Relaxed structures: Fd-3m C(110) on F-43m HoNiSb(110)

3 cells of C(110) on 1 of HoNiSb(110), with [1-1-2] along [1-10]; the film is strained by +1.8% and +1.8% in the plane and −0.1% along its normal. The learned potential PET-MAD placed the film on the substrate, for up to three pairs of terminations. DFT then relaxed up to 6 Å on each side of the interface, with the rest of the substrate held and the rest of the film rigid, and the same atoms of each slab alone.

The strained slab of Fd-3m C(110) alone (C66H6), relaxed in r2SCAN+rVV10:
72
Lattice="4.4356 0 0 0 6.2729 0 0 0 26.88" pbc="T T F"
C 0.92 0.228 6.822
C 2.21 0.883 6.816
C 2.4 2.319 6.818
C 3.689 2.975 6.817
C 3.88 4.409 6.82
C 0.732 5.067 6.818
C 3.075 0.273 7.853
C 0.058 0.839 7.857
C 0.116 2.365 7.853
C 1.535 2.931 7.853
C 1.595 4.456 7.85
C 3.015 5.019 7.854
C 0.828 0.295 9.148
C 2.301 0.819 9.149
C 2.307 2.385 9.148
C 3.782 2.91 9.147
C 3.784 4.476 9.146
C 0.824 5.003 9.145
C 3.046 0.295 10.398
C 0.089 0.817 10.398
C 0.088 2.385 10.398
C 1.567 2.908 10.398
C 1.567 4.476 10.398
C 3.046 4.999 10.398
C 0.828 0.295 11.654
C 2.307 0.817 11.654
C 2.306 2.385 11.654
C 3.785 2.908 11.654
C 3.785 4.476 11.654
C 0.828 4.999 11.654
C 3.046 0.295 12.91
C 0.089 0.817 12.911
C 0.088 2.385 12.91
C 1.567 2.908 12.911
C 1.567 4.476 12.91
C 3.046 4.999 12.911
C 0.828 0.295 14.167
C 2.307 0.817 14.167
C 2.306 2.385 14.167
C 3.785 2.908 14.167
C 3.785 4.476 14.167
C 0.828 4.999 14.167
C 3.046 0.295 15.423
C 0.089 0.817 15.423
C 0.088 2.385 15.423
C 1.567 2.908 15.423
C 1.567 4.476 15.423
C 3.046 4.999 15.423
C 0.828 0.295 16.673
C 2.307 0.817 16.674
C 2.306 2.386 16.673
C 3.786 2.908 16.674
C 3.785 4.477 16.673
C 0.829 4.999 16.674
C 3.05 0.292 17.928
C 0.086 0.82 17.928
C 0.092 2.383 17.928
C 1.564 2.91 17.928
C 1.571 4.474 17.928
C 3.043 5.002 17.928
C 0.848 0.281 19.146
C 2.288 0.831 19.148
C 2.326 2.372 19.146
C 3.766 2.922 19.148
C 3.805 4.463 19.146
C 0.809 5.013 19.148
H 2.773 0.489 20.066
H 0.363 0.625 20.063
H 4.251 2.58 20.066
H 1.842 2.716 20.063
H 1.294 4.671 20.066
H 3.32 4.806 20.063
